Relaxed point defects in CdLi4Ge2TeSe6 (C2)

Each is one defect in a periodic cell, named by the atoms that it adds and removes. Nearby atoms may have rearranged, and its site needn't be the most stable one. Unless it was free, the lattice is the bulk crystal's, which may come from another functional.

Se in place of one Li atom (Cd4Ge8Li15Se25Te4, charge -4, atomic moments summing to 0.7 μB), loosely relaxed in r2SCAN:
56
Lattice="1.3459 5.9814 -9.1158 1.3459 -5.9814 -9.1158 -12.8958 0 0.0824" pbc="T T T"
Li -1.249 -0.104 -16.96
Ge -5.099 0.066 -15.663
Se -7.095 1.209 -15.197
Se -0.447 -1.614 -15.08
Li -8.823 -0.283 -14.201
Te -4.283 -1.55 -13.728
Te -10.799 1.436 -13.403
Li -6.727 2.636 -13.206
Li -6.449 -3.265 -12.972
Li -0.021 -0.311 -12.979
Se -8.174 -1.581 -12.189
Se -1.811 1.296 -12.239
Se -2.086 -3.665 -12.019
Ge -3.707 0.056 -11.669
Ge -10.065 -2.807 -11.572
Ge -10.15 3.005 -11.428
Se 0.824 4.352 -11.35
Se -5.628 1.39 -11.28
Se -5.832 -4.559 -11.025
Se 1.017 -1.428 -10.997
Li -7.588 0.064 -10.413
Li -1.117 2.944 -10.391
Li -0.994 -2.638 -10.143
Se -9.579 -4.324 -9.813
Se -2.99 4.425 -9.774
Se -3.152 -1.21 -9.74
Se -9.345 1.673 -9.592
Cd -5.089 3.064 -9.209
Cd -5.181 -2.941 -9.146
Cd -11.301 0.116 -8.772
Se -0.777 -4.47 -8.543
Se -7.204 -1.337 -8.417
Se -7.119 4.6 -8.317
Se -0.558 1.594 -8.235
Li -9.004 -2.97 -7.742
Li -2.606 0.112 -7.551
Li -8.928 3.039 -7.551
Se -4.55 -4.6 -7.09
Se -4.772 1.405 -7.14
Se -10.97 4.467 -7.101
Se -10.94 -1.623 -6.867
Ge -0.039 -3.076 -6.595
Ge -6.585 -0.021 -6.526
Ge 0.094 3.129 -6.528
Se -1.974 -1.803 -6.086
Se -8.431 1.287 -5.858
Li -3.392 2.523 -5.348
Li -3.8 -3.204 -5.115
Li -10.155 -0.281 -4.908
Te -6.05 -1.685 -4.672
Te -12.214 1.59 -4.377
Se -2.6 0.392 -4.18
Se -9.594 -1.749 -2.934
Ge -4.92 0.135 -2.624
Li -9.039 0.031 -1.224
Cd -0.138 0.04 -0.239

Se in place of one Cd atom (Cd3Ge8Li16Se25Te4, charge +1, atomic moments summing to 0.6 μB), relaxed in r2SCAN:
56
Lattice="1.3459 5.9814 -9.1158 1.3459 -5.9814 -9.1158 -12.8958 0 0.0824" pbc="T T T"
Li -1.218 -0.043 -16.921
Ge -5.072 0.116 -15.664
Se -0.653 -1.71 -15.129
Se -6.981 1.326 -15.098
Li -8.704 -0.296 -14.27
Te -4.433 -1.446 -13.633
Te -10.807 1.515 -13.568
Li -0.147 -0.217 -13.176
Li -6.534 -3.253 -13.074
Li -6.464 2.708 -13.078
Se -8.337 -1.692 -12.201
Se -1.835 1.344 -12.191
Ge -10.325 -2.788 -11.722
Ge -3.732 0.116 -11.619
Ge -10.061 3.058 -11.545
Se 0.724 -1.487 -11.195
Se -5.693 -4.558 -11.106
Se -5.64 1.399 -11.111
Se 0.952 4.364 -11.109
Li -1.216 -2.96 -10.485
Li -7.61 -0.034 -10.407
Li -1.168 3.044 -10.437
Se -9.659 -4.19 -9.878
Se -3.081 -1.356 -9.867
Se -3.096 4.635 -9.893
Se -9.451 1.598 -9.793
Cd -5.107 -2.895 -9.092
Cd 1.343 0.146 -9.138
Cd -5.11 3.079 -9.095
Se -11.504 -5.577 -8.829
Se -0.747 1.606 -8.385
Se -0.523 -4.251 -8.252
Se -7.114 -1.347 -8.303
Se -7.111 4.65 -8.293
Li -2.601 -0.009 -7.781
Li -8.977 -2.935 -7.68
Li -9.007 3.034 -7.746
Se -4.513 -4.555 -7.069
Se -4.565 1.42 -7.059
Se -10.932 -1.461 -6.97
Se -11.143 4.343 -7.009
Ge -6.465 0.124 -6.551
Ge -0.14 3.019 -6.595
Ge 0.131 -2.761 -6.42
Se -1.877 -1.683 -5.998
Se -8.362 1.349 -5.981
Li -3.671 -3.255 -5.094
Li -3.729 2.706 -5.077
Li -10.041 -0.211 -4.972
Te 0.598 1.487 -4.579
Te -5.766 -1.441 -4.541
Li -1.505 -0.334 -3.879
Se -3.213 1.314 -3.066
Se -9.526 -1.701 -3.022
Ge -5.134 0.118 -2.505
Li -9.029 0.008 -1.242

Se in place of one Ge atom (Cd4Ge7Li16Se25Te4, charge +2), loosely relaxed in r2SCAN:
56
Lattice="1.3459 5.9814 -9.1158 1.3459 -5.9814 -9.1158 -12.8958 0 0.0824" pbc="T T T"
Li -1.162 0.022 -16.963
Se -3.21 1.257 -16.143
Ge -5.149 -0.076 -15.925
Se -0.46 -1.595 -15.213
Se -6.887 1.147 -15.01
Te -4.354 -2.11 -14.314
Li -8.882 -0.185 -14.169
Li -2.394 2.621 -14.184
Te 1.854 1.539 -13.669
Li -6.675 -3.25 -13.082
Li -0.125 -0.353 -13.095
Li -6.341 2.625 -13.092
Se -8.333 -1.608 -12.201
Se -1.87 1.218 -12.038
Ge -10.212 -2.844 -11.59
Ge -10.16 3.053 -11.6
Se -3.739 -0.063 -11.431
Se 0.89 4.451 -11.213
Se -5.534 -4.323 -11.074
Se 0.779 -1.558 -11.13
Se -5.608 1.335 -10.992
Li -1.085 3.086 -10.382
Li -1.228 -2.855 -10.275
Li -7.729 -0.076 -10.339
Se -9.47 -4.287 -9.872
Se -3.062 4.672 -9.93
Se -9.535 1.612 -9.831
Se -3.033 -1.073 -9.316
Cd -5.207 3.352 -9.307
Cd -11.469 -5.858 -9.092
Cd -11.535 0.063 -9.016
Cd -5.028 -2.867 -8.858
Se -7.307 4.733 -8.67
Se -0.639 -4.371 -8.384
Se -0.575 1.724 -8.325
Se -7.106 -1.301 -8.191
Li -9.011 2.988 -7.784
Li -9.005 -3.07 -7.65
Li -2.464 0.475 -7.365
Se -11.044 -1.627 -6.995
Se -10.891 4.478 -7.049
Se -5.016 1.982 -6.82
Ge -0.061 -2.911 -6.629
Ge 0.129 3.186 -6.598
Ge -6.742 0.169 -6.39
Se -2.064 -1.735 -6.17
Se -8.68 1.289 -5.892
Li -10.299 -0.39 -4.975
Li -3.15 2.74 -4.944
Te 0.627 1.577 -4.571
Te -5.738 -1.304 -4.475
Li -1.476 -0.328 -4.062
Se -9.526 -1.854 -3.11
Se -3.042 1.352 -2.947
Ge -5.044 0.271 -2.466
Li -8.978 0.177 -1.631

Se in place of one Ge atom (Cd4Ge7Li16Se25Te4, charge +1, atomic moments summing to 0.6 μB), loosely relaxed in r2SCAN:
56
Lattice="1.3459 5.9814 -9.1158 1.3459 -5.9814 -9.1158 -12.8958 0 0.0824" pbc="T T T"
Li -1.186 0.013 -16.93
Ge -5.13 0.027 -15.793
Se -0.501 -1.64 -15.174
Se -6.956 1.253 -15.04
Li -8.824 -0.215 -14.178
Te -4.366 -1.772 -14.046
Te 1.913 1.531 -13.663
Li -6.587 -3.214 -13.136
Li -0.12 -0.33 -13.095
Li -6.453 2.715 -13.104
Se -8.304 -1.634 -12.185
Se -1.865 1.284 -12.113
Ge -10.197 -2.851 -11.584
Ge -10.191 3.066 -11.573
Se -3.78 0.032 -11.516
Se 0.831 4.419 -11.167
Se -5.577 -4.416 -11.126
Se 0.792 -1.561 -11.134
Se -5.668 1.447 -11.034
Li -7.703 -0.027 -10.366
Li -1.157 3.052 -10.359
Li -1.206 -2.913 -10.348
Se -3.1 4.652 -9.889
Se -9.508 -4.3 -9.846
Se -9.547 1.623 -9.812
Se -3.019 -1.191 -9.528
Cd -11.515 -5.863 -9.065
Cd -5.181 3.244 -9.113
Cd -5.065 -2.885 -8.983
Cd -11.548 0.064 -9.003
Se -7.248 4.733 -8.509
Se -0.661 -4.344 -8.352
Se -7.094 -1.317 -8.26
Se -0.625 1.671 -8.308
Li -8.981 2.998 -7.756
Li -8.984 -3.011 -7.69
Li -2.583 0.315 -7.508
Se -4.548 -4.631 -7.06
Se -11.023 -1.609 -6.981
Se -10.931 4.441 -7.041
Se -4.767 1.684 -6.94
Ge -0.043 -2.89 -6.591
Ge 0.08 3.147 -6.589
Ge -6.567 0.162 -6.49
Se -1.993 -1.7 -6.06
Se -8.522 1.279 -5.949
Li -3.726 -3.292 -5.105
Li -10.194 -0.328 -5.001
Li -3.343 2.679 -5.034
Te 0.661 1.556 -4.559
Te -5.758 -1.377 -4.508
Li -1.442 -0.299 -4.015
Se -9.588 -1.773 -3.046
Se -3.095 1.326 -2.988
Ge -5.068 0.189 -2.489
Li -8.984 0.135 -1.474

Te in place of one Li atom (Cd4Ge8Li15Se24Te5, charge +1), loosely relaxed in r2SCAN:
56
Lattice="1.3459 5.9814 -9.1158 1.3459 -5.9814 -9.1158 -12.8958 0 0.0824" pbc="T T T"
Li -1.201 0.122 -16.879
Ge -5.116 0.113 -15.665
Se -0.538 -1.585 -15.175
Se -7.008 1.339 -15.097
Li -8.727 -0.221 -14.19
Li -2.411 2.695 -14.093
Te -4.413 -1.475 -13.663
Te 1.999 1.536 -13.699
Li -6.559 -3.192 -13.08
Li -0.104 -0.271 -13.109
Li -6.559 2.721 -13.07
Se -8.19 -1.537 -12.157
Se -1.819 1.27 -12.157
Ge -10.091 -2.749 -11.617
Ge -3.747 0.077 -11.636
Ge -10.091 3.041 -11.608
Se 0.885 -1.475 -11.157
Se -5.728 -4.507 -11.09
Se -5.606 1.44 -11.127
Se 0.866 4.154 -10.771
Li -1.06 -2.866 -10.398
Li -7.551 0.049 -10.351
Li -1.402 2.933 -10.359
Se -9.421 -4.23 -9.87
Se -3.095 -1.386 -9.888
Se -9.444 1.653 -9.819
Se -3.137 4.713 -9.811
Cd -5.123 3.076 -9.062
Cd -11.351 -5.751 -9.005
Cd -5.127 -2.879 -9.028
Cd -11.525 0.164 -9.039
Se -0.586 -4.358 -8.421
Se -7.131 -1.307 -8.273
Se -0.647 1.652 -8.267
Se -7.123 4.649 -8.311
Li -2.577 0.054 -7.841
Li -8.986 -2.942 -7.717
Li -8.985 3.039 -7.724
Se -4.573 -4.533 -7.007
Se -10.992 -1.523 -7.002
Se -4.558 1.416 -7.04
Se -10.948 4.471 -7.029
Ge 0.08 -2.925 -6.661
Ge 0.038 3.186 -6.578
Ge -6.496 0.158 -6.53
Se -2.049 -1.943 -6.326
Se -8.4 1.358 -5.957
Li -3.603 2.808 -5.195
Li -10.202 -0.15 -5.044
Te -5.837 -1.433 -4.518
Te -12.222 1.701 -4.446
Te -1.894 -0.823 -3.769
Se -9.644 -1.627 -3.098
Se -3.28 1.35 -3.06
Ge -5.252 0.098 -2.46
Li -9.007 -0.002 -1.274

Te in place of one Li atom (Cd4Ge8Li15Se24Te5, charge +3), relaxed in r2SCAN:
56
Lattice="1.3459 5.9814 -9.1158 1.3459 -5.9814 -9.1158 -12.8958 0 0.0824" pbc="T T T"
Li -1.302 0.035 -16.829
Ge -5.141 0.131 -15.655
Se -0.605 -1.685 -15.114
Se -7.067 1.309 -15.094
Li -8.742 -0.291 -14.175
Li -2.399 2.638 -14.133
Te -4.477 -1.433 -13.638
Te -10.868 1.515 -13.577
Li -6.542 -3.237 -13.104
Li -0.114 -0.277 -13.13
Li -6.52 2.685 -13.088
Se -1.805 1.26 -12.168
Se -8.251 -1.648 -12.134
Ge -3.756 0.099 -11.619
Ge -10.043 3.033 -11.625
Ge -10.138 -2.782 -11.459
Se 0.793 -1.573 -11.187
Se -5.699 -4.523 -11.131
Se -5.61 1.454 -11.114
Se 0.855 4.349 -10.968
Li -1.377 2.97 -10.452
Li -7.569 0.063 -10.371
Li -1.122 -2.877 -10.271
Se -3.12 -1.4 -9.891
Se -9.505 -4.312 -9.791
Se -9.541 1.657 -9.809
Se -3.085 4.701 -9.842
Cd 1.309 0.118 -9.181
Cd -5.158 -2.886 -9.057
Cd -5.107 3.085 -9.064
Cd -11.485 -5.721 -8.84
Se -0.718 1.638 -8.389
Se -7.149 -1.314 -8.305
Se -7.099 4.655 -8.301
Se -0.72 -4.315 -8.25
Li -2.629 0.021 -7.881
Li -8.95 3.041 -7.75
Li -8.96 -2.948 -7.688
Se -4.541 1.399 -7.062
Se -4.596 -4.522 -7.031
Se -10.991 -1.518 -7.04
Se -11.025 4.373 -7.02
Ge -0.091 3.145 -6.699
Ge 0.13 -2.914 -6.562
Ge -6.465 0.137 -6.573
Se -1.926 -1.765 -6.07
Se -8.358 1.354 -5.996
Li -3.789 2.823 -5.199
Li -9.91 -0.374 -5.116
Te -5.778 -1.455 -4.551
Te -11.939 1.659 -4.557
Te -1.39 -0.132 -3.91
Se -9.571 -1.653 -3.032
Se -3.377 1.506 -3.013
Ge -5.26 0.038 -2.474
Li -8.976 0.016 -1.231

Te in place of one Li atom (Cd4Ge8Li15Se24Te5, charge -1), loosely relaxed in r2SCAN:
56
Lattice="1.3459 5.9814 -9.1158 1.3459 -5.9814 -9.1158 -12.8958 0 0.0824" pbc="T T T"
Li -1.175 0.054 -16.853
Ge -5.112 0.118 -15.656
Se -0.568 -1.671 -15.09
Se -7.031 1.292 -15.054
Li -8.721 -0.291 -14.089
Te -4.329 -1.464 -13.682
Te -10.864 1.436 -13.533
Li -6.582 2.699 -13.081
Li -6.492 -3.178 -13.043
Li -0.141 -0.305 -13.01
Se -1.832 1.387 -12.193
Se -8.171 -1.606 -12.065
Ge -3.728 0.141 -11.66
Ge -10.094 -2.852 -11.56
Ge -10.153 3.05 -11.519
Se -5.669 1.406 -11.181
Se 0.914 4.411 -11.178
Se 0.863 -1.547 -11.055
Se -5.758 -4.483 -11.011
Li -1.144 3.084 -10.404
Li -7.604 0.035 -10.309
Li -1.107 -2.919 -10.182
Se -9.435 -4.312 -9.771
Se -3.099 -1.223 -9.827
Se -3.145 4.686 -9.844
Se -9.495 1.61 -9.75
Cd -5.238 3.161 -9.218
Cd -5.092 -2.815 -9.022
Cd -11.23 5.816 -9.02
Cd -11.545 0.077 -8.948
Se -0.393 -4.647 -8.431
Se -0.653 1.666 -8.295
Se -7.207 4.69 -8.313
Se -7.17 -1.325 -8.23
Li -8.975 -3.007 -7.692
Li -2.672 0.226 -7.67
Li -8.988 2.968 -7.676
Se -4.808 1.557 -7.121
Se -4.572 -4.509 -6.994
Se -10.949 -1.623 -6.933
Se -1.972 -2.196 -6.754
Se -10.955 4.277 -6.835
Ge 0.18 -3.153 -6.686
Ge -6.603 0.169 -6.484
Ge -0.017 3.027 -6.445
Se -8.525 1.33 -5.861
Li -3.544 2.559 -5.221
Li -3.708 -3.027 -4.99
Te -2.349 -0.377 -4.909
Li -10.343 -0.225 -4.911
Te -5.958 -1.37 -4.448
Te 0.414 1.509 -4.314
Se -9.603 -1.733 -3.033
Se -3.398 1.55 -2.933
Ge -5.225 0.197 -2.426
Li -9.039 0.012 -1.309

Te in place of one Li atom (Cd4Ge8Li15Se24Te5, charge -3), relaxed in r2SCAN:
56
Lattice="1.3459 5.9814 -9.1158 1.3459 -5.9814 -9.1158 -12.8958 0 0.0824" pbc="T T T"
Li -1.156 -0.026 -16.821
Ge -5.131 0.072 -15.774
Se -7.051 1.218 -15.123
Se -0.584 -1.738 -15.004
Li -8.527 -0.446 -13.943
Te -4.316 -1.485 -13.805
Te -10.555 1.182 -13.3
Li -6.614 2.797 -13.243
Li -6.388 -3.193 -12.968
Li 0.019 -0.271 -12.959
Se -1.807 1.465 -12.37
Se -8.091 -1.752 -11.889
Ge -3.724 0.207 -11.871
Ge -10.135 -2.919 -11.533
Ge -10.102 2.901 -11.453
Se -5.699 1.451 -11.371
Se 0.948 4.318 -11.178
Se -5.698 -4.508 -10.967
Se 0.825 -1.623 -10.975
Li -1.123 3.047 -10.468
Li -7.604 0.087 -10.31
Se -3.15 -1.047 -9.973
Li -1.155 -2.904 -9.947
Se -3.143 4.607 -9.843
Se -9.536 -4.4 -9.748
Se -9.416 1.639 -9.548
Cd -5.32 3.152 -9.366
Cd -5.023 -2.707 -9.025
Cd -11.5 5.866 -8.985
Cd -11.449 0.021 -8.88
Se -7.275 4.658 -8.409
Se -0.601 1.688 -8.336
Se -0.506 -4.573 -8.177
Se -7.155 -1.305 -8.227
Li -2.749 0.406 -7.852
Li -9.046 -3.013 -7.727
Li -9.024 3.025 -7.541
Se -4.861 1.658 -7.177
Se -4.603 -4.561 -7.087
Se -2.415 -1.974 -7.131
Se -10.904 -1.612 -6.937
Se -11.012 4.324 -6.764
Ge -6.584 0.199 -6.489
Ge -0.025 2.989 -6.418
Ge -0.059 -2.935 -6.282
Se -8.467 1.364 -5.762
Li -3.687 -2.998 -5.2
Li -3.5 2.413 -5.18
Te -2.249 -0.327 -5.118
Li -10.295 -0.286 -4.959
Te -5.853 -1.326 -4.465
Te 0.398 1.408 -4.326
Se -9.604 -1.749 -2.986
Se -3.326 1.592 -2.8
Ge -5.123 0.22 -2.382
Li -9.076 0.049 -1.35

Te in place of one Li atom (Cd4Ge8Li15Se24Te5, charge +2, atomic moments summing to 0.6 μB), loosely relaxed in r2SCAN:
56
Lattice="1.3459 5.9814 -9.1158 1.3459 -5.9814 -9.1158 -12.8958 0 0.0824" pbc="T T T"
Li -1.238 0.082 -16.863
Ge -5.128 0.127 -15.662
Se -0.566 -1.633 -15.149
Se -7.036 1.324 -15.09
Li -8.733 -0.273 -14.185
Li -2.375 2.645 -14.158
Te -4.445 -1.436 -13.647
Te -10.861 1.502 -13.604
Li -6.541 -3.211 -13.085
Li -0.122 -0.267 -13.121
Li -6.487 2.729 -13.1
Se -8.267 -1.646 -12.16
Se -1.814 1.294 -12.163
Ge -3.753 0.112 -11.626
Ge -10.044 3.026 -11.63
Ge -10.166 -2.814 -11.542
Se 0.817 -1.527 -11.173
Se -5.763 -4.513 -11.093
Se -5.619 1.457 -11.125
Se 0.883 4.228 -10.885
Li -7.563 0.021 -10.395
Li -1.362 2.948 -10.376
Li -1.111 -2.835 -10.283
Se -3.123 -1.355 -9.873
Se -3.088 4.744 -9.863
Se -9.49 -4.292 -9.819
Se -9.47 1.64 -9.828
Cd -5.149 -2.872 -9.057
Cd -11.538 0.133 -9.075
Cd -5.093 3.111 -9.095
Cd -11.419 -5.796 -8.897
Se -0.63 -4.346 -8.333
Se -7.135 -1.302 -8.288
Se -0.675 1.628 -8.322
Se -7.103 4.648 -8.302
Li -2.606 0.046 -7.846
Li -8.955 -2.954 -7.709
Li -8.949 3.015 -7.744
Se -4.546 1.435 -7.073
Se -4.585 -4.527 -7.039
Se -10.958 -1.529 -7.03
Se -10.977 4.363 -7
Ge 0.136 -2.923 -6.613
Ge -6.466 0.163 -6.559
Ge -0.034 3.129 -6.611
Se -1.944 -1.841 -6.188
Se -8.364 1.359 -5.964
Li -3.718 2.847 -5.216
Li -10.055 -0.261 -5.076
Te -5.736 -1.401 -4.536
Te -12.152 1.576 -4.482
Te -1.805 -0.498 -3.778
Se -9.581 -1.65 -3.072
Se -3.387 1.578 -3.013
Ge -5.254 0.152 -2.468
Li -9.017 -0.007 -1.245

Te in place of one Li atom (Cd4Ge8Li15Se24Te5, charge -2, atomic moments summing to 0.6 μB), loosely relaxed in r2SCAN:
56
Lattice="1.3459 5.9814 -9.1158 1.3459 -5.9814 -9.1158 -12.8958 0 0.0824" pbc="T T T"
Li -1.201 0.001 -16.857
Ge -5.129 0.109 -15.685
Se -7.056 1.274 -15.071
Se -0.577 -1.676 -15.043
Li -8.702 -0.308 -14.019
Te -4.313 -1.468 -13.713
Te -10.785 1.355 -13.362
Li -6.593 2.746 -13.143
Li -6.44 -3.15 -13.009
Li -0.094 -0.297 -12.957
Se -1.836 1.41 -12.231
Se -8.142 -1.63 -12.001
Ge -3.738 0.158 -11.704
Ge -10.103 -2.864 -11.544
Ge -10.115 2.973 -11.459
Se -5.702 1.414 -11.25
Se 0.942 4.364 -11.185
Se -5.735 -4.495 -11.01
Se 0.856 -1.565 -11.004
Li -1.137 3.085 -10.427
Li -7.616 0.067 -10.285
Li -1.152 -2.894 -10.157
Se -3.167 4.646 -9.86
Se -9.463 -4.34 -9.755
Se -3.125 -1.178 -9.836
Se -9.446 1.635 -9.605
Cd -5.303 3.16 -9.288
Cd -5.082 -2.797 -9.031
Cd -11.328 5.827 -9.035
Cd -11.507 0.086 -8.916
Se -0.506 -4.679 -8.511
Se -0.649 1.69 -8.301
Se -7.244 4.687 -8.343
Se -7.162 -1.314 -8.228
Li -8.986 -2.994 -7.701
Li -2.693 0.273 -7.708
Li -8.993 3.009 -7.575
Se -4.829 1.594 -7.158
Se -4.585 -4.518 -7.033
Se -10.892 -1.569 -6.961
Se -2.007 -2.163 -6.872
Se -10.988 4.317 -6.807
Ge 0.196 -3.195 -6.694
Ge -6.596 0.183 -6.483
Ge -0.027 3.027 -6.424
Se -8.49 1.347 -5.789
Li -3.533 2.508 -5.236
Li -3.661 -3.045 -5.087
Te -2.317 -0.356 -4.996
Li -10.331 -0.252 -4.914
Te -5.904 -1.376 -4.475
Te 0.396 1.477 -4.306
Se -9.595 -1.741 -2.998
Se -3.384 1.563 -2.927
Ge -5.193 0.194 -2.434
Li -9.047 0.029 -1.319

Te in place of one Cd atom (Cd3Ge8Li16Se24Te5, charge +1, atomic moments summing to 0.6 μB), relaxed in r2SCAN:
56
Lattice="1.3459 5.9814 -9.1158 1.3459 -5.9814 -9.1158 -12.8958 0 0.0824" pbc="T T T"
Li -1.225 -0.015 -16.89
Ge -5.08 0.136 -15.668
Se -0.665 -1.724 -15.117
Se -6.985 1.361 -15.123
Li -8.727 -0.237 -14.349
Te -4.438 -1.423 -13.637
Te -10.823 1.506 -13.607
Li -0.144 -0.23 -13.157
Li -6.536 -3.225 -13.07
Li -6.439 2.705 -13.091
Se -8.319 -1.595 -12.293
Se -1.832 1.349 -12.203
Ge -10.259 -2.738 -11.743
Ge -3.727 0.126 -11.616
Ge -9.996 2.96 -11.581
Se 0.747 -1.502 -11.194
Se -5.684 -4.545 -11.109
Se -5.631 1.413 -11.11
Se 0.987 4.257 -11.128
Li -1.193 -2.959 -10.405
Li -7.573 -0.052 -10.414
Li -1.216 3.021 -10.432
Se -9.564 -4.182 -9.97
Se -3.08 -1.348 -9.868
Se -3.087 4.657 -9.872
Se -9.424 1.556 -9.783
Te 1.325 -5.842 -9.077
Cd -5.102 -2.89 -9.086
Cd 1.343 0.122 -9.135
Cd -5.108 3.093 -9.091
Se -0.767 1.576 -8.394
Se -7.116 -1.349 -8.293
Se -7.115 4.666 -8.3
Se -0.653 -4.193 -8.144
Li -2.628 -0.025 -7.763
Li -8.963 3.006 -7.751
Li -9.014 -2.934 -7.731
Se -4.517 -4.542 -7.057
Se -4.571 1.432 -7.055
Se -10.969 -1.473 -6.963
Se -11.157 4.256 -7.007
Ge -0.194 2.953 -6.575
Ge -6.465 0.127 -6.546
Ge 0.043 -2.707 -6.396
Se -8.361 1.348 -5.965
Se -1.897 -1.554 -5.869
Li -3.662 -3.218 -5.094
Li -3.748 2.707 -5.063
Li -10.038 -0.235 -4.991
Te 0.626 1.49 -4.554
Te -5.759 -1.421 -4.526
Li -1.471 -0.26 -3.785
Se -9.511 -1.728 -3.035
Se -3.209 1.357 -3.031
Ge -5.119 0.137 -2.494
Li -8.998 0.007 -1.27

Te in place of one Ge atom (Cd4Ge7Li16Se24Te5, charge +2), relaxed in r2SCAN:
56
Lattice="1.3459 5.9814 -9.1158 1.3459 -5.9814 -9.1158 -12.8958 0 0.0824" pbc="T T T"
Li -1.145 0.017 -16.972
Se -3.186 1.243 -16.13
Ge -5.128 -0.076 -15.885
Se -0.454 -1.584 -15.206
Se -6.864 1.147 -14.969
Te -4.31 -2.154 -14.312
Li -8.837 -0.217 -14.172
Te 1.941 1.541 -13.674
Li -6.666 -3.26 -13.092
Li -0.061 -0.295 -13.12
Li -6.409 2.694 -13.074
Se -8.322 -1.622 -12.186
Se -1.819 1.296 -12.117
Ge -10.216 -2.842 -11.58
Te -3.814 -0.098 -11.565
Ge -10.167 3.078 -11.588
Se 0.865 4.443 -11.191
Se -5.55 -4.344 -11.084
Se 0.777 -1.543 -11.143
Se -5.753 1.409 -10.976
Li -1.099 3.078 -10.37
Li -1.192 -2.882 -10.288
Li -7.786 -0.075 -10.321
Se -9.492 -4.279 -9.851
Se -3.071 4.668 -9.93
Se -9.553 1.633 -9.819
Se -3.047 -1.178 -9.375
Cd -5.218 3.375 -9.28
Cd -11.488 -5.856 -9.082
Cd -11.548 0.071 -9.016
Cd -5.065 -2.923 -8.855
Se -7.316 4.755 -8.63
Se -0.637 -4.353 -8.359
Se -0.602 1.712 -8.316
Se -7.11 -1.324 -8.201
Li -9.007 2.994 -7.779
Li -9.002 -3.082 -7.627
Li -2.467 0.377 -7.415
Se -11.021 -1.612 -7.004
Se -10.895 4.47 -7.049
Se -4.996 1.932 -6.865
Ge -0.031 -2.895 -6.606
Ge 0.121 3.183 -6.599
Ge -6.729 0.154 -6.409
Se -2.008 -1.715 -6.09
Se -8.659 1.289 -5.909
Li -3.72 -3.305 -5.105
Li -10.303 -0.361 -4.986
Li -3.096 2.678 -4.993
Te 0.623 1.586 -4.563
Te -5.743 -1.317 -4.484
Li -1.46 -0.318 -4.024
Se -9.559 -1.779 -3.082
Se -3.058 1.35 -2.949
Ge -5.053 0.257 -2.472
Li -8.999 0.201 -1.589

Te in place of one Ge atom (Cd4Ge7Li16Se24Te5, charge +1, atomic moments summing to 0.7 μB), loosely relaxed in r2SCAN:
56
Lattice="1.3459 5.9814 -9.1158 1.3459 -5.9814 -9.1158 -12.8958 0 0.0824" pbc="T T T"
Li -1.183 0.001 -16.92
Se -3.194 1.342 -16.148
Ge -5.147 0.061 -15.782
Se -0.514 -1.651 -15.157
Se -6.973 1.281 -15.031
Li -8.798 -0.228 -14.165
Te -4.411 -1.787 -14.071
Te 1.978 1.541 -13.659
Li -6.614 -3.244 -13.14
Li -0.062 -0.301 -13.118
Li -6.512 2.78 -13.107
Se -8.295 -1.642 -12.169
Se -1.788 1.333 -12.154
Ge -10.198 -2.853 -11.581
Te -3.829 -0.011 -11.556
Ge -10.198 3.099 -11.564
Se 0.813 4.428 -11.151
Se -5.583 -4.427 -11.137
Se 0.792 -1.559 -11.143
Se -5.801 1.539 -11.019
Li -7.749 -0.013 -10.354
Li -1.159 -2.966 -10.348
Li -1.165 3.064 -10.35
Se -3.11 4.657 -9.889
Se -9.518 -4.295 -9.836
Se -9.566 1.65 -9.805
Se -2.976 -1.312 -9.478
Cd 1.338 0.075 -9.097
Cd -5.188 3.26 -9.068
Cd -11.509 -5.871 -9.047
Cd -5.079 -2.934 -8.971
Se -7.259 4.754 -8.487
Se -0.651 -4.355 -8.322
Se -7.095 -1.343 -8.287
Se -0.634 1.673 -8.308
Li -8.985 3.01 -7.753
Li -8.987 -3.001 -7.695
Li -2.542 0.247 -7.514
Se -11.009 -1.594 -6.997
Se -4.702 1.583 -7.019
Se -10.939 4.436 -7.02
Ge -0.015 -2.886 -6.579
Ge 0.067 3.141 -6.58
Ge -6.528 0.134 -6.525
Se -1.947 -1.697 -6.009
Se -8.476 1.273 -5.987
Li -3.706 -3.258 -5.109
Li -3.405 2.651 -5.097
Li -10.178 -0.301 -5.029
Te 0.672 1.552 -4.557
Te -5.763 -1.39 -4.515
Li -1.429 -0.272 -3.988
Se -9.619 -1.706 -3.038
Se -3.12 1.34 -3.019
Ge -5.072 0.179 -2.504
Li -8.991 0.156 -1.451

Li in place of one Se atom (Cd4Ge8Li17Se23Te4, charge +1), loosely relaxed in r2SCAN:
56
Lattice="1.3459 5.9814 -9.1158 1.3459 -5.9814 -9.1158 -12.8958 0 0.0824" pbc="T T T"
Li -1.13 0.073 -16.881
Ge -5.07 0.153 -15.495
Se -0.619 -1.69 -15.153
Se -6.941 1.415 -14.786
Li -8.752 -0.276 -14.164
Te 2.013 1.42 -13.653
Te -4.373 -1.415 -13.574
Li -6.417 -3.246 -13.031
Li -0.231 -0.324 -13.032
Li -6.225 2.256 -12.487
Se -8.251 -1.717 -12.169
Se -1.888 1.288 -12.134
Ge -10.193 -2.872 -11.574
Ge -10.109 2.987 -11.601
Ge -4.054 0.433 -11.514
Se 0.919 4.329 -11.171
Se -5.646 -4.611 -11.051
Se 0.851 -1.54 -11.063
Li -1.131 2.931 -10.458
Li -1.26 -2.896 -10.409
Li -7.845 -0.275 -10.196
Se -3.19 -1.288 -9.953
Se -9.489 -4.45 -9.935
Se -9.388 1.644 -9.77
Se -3.061 4.573 -9.805
Cd -11.531 -5.946 -9.062
Cd -5.013 -2.902 -9.044
Cd -11.441 0.102 -8.956
Se -0.575 -4.312 -8.354
Cd -4.977 3.5 -8.424
Se -0.607 1.614 -8.328
Se -7.233 4.747 -8.15
Se -7.132 -1.49 -8.109
Li -2.473 -0.101 -7.876
Li -9.119 -3.279 -7.805
Li -8.991 2.93 -7.59
Se -4.508 1.321 -7.057
Se -4.527 -4.563 -7.013
Se -10.995 4.383 -6.999
Se -10.872 -1.626 -6.915
Ge -0.03 3.11 -6.588
Ge 0.072 -2.932 -6.534
Ge -6.402 0.053 -6.447
Se -1.812 -1.681 -6.013
Se -8.346 1.18 -5.83
Li -8.427 -1.969 -5.523
Li -3.484 -3.33 -5.063
Li -3.661 2.669 -5.044
Li -10.326 -0.168 -4.843
Te 0.546 1.574 -4.52
Te -5.652 -1.525 -4.44
Li -1.462 -0.347 -3.939
Se -9.456 -1.856 -3.077
Se -3.163 1.259 -2.997
Ge -5.088 0.095 -2.412
Li -8.92 -0.098 -1.31
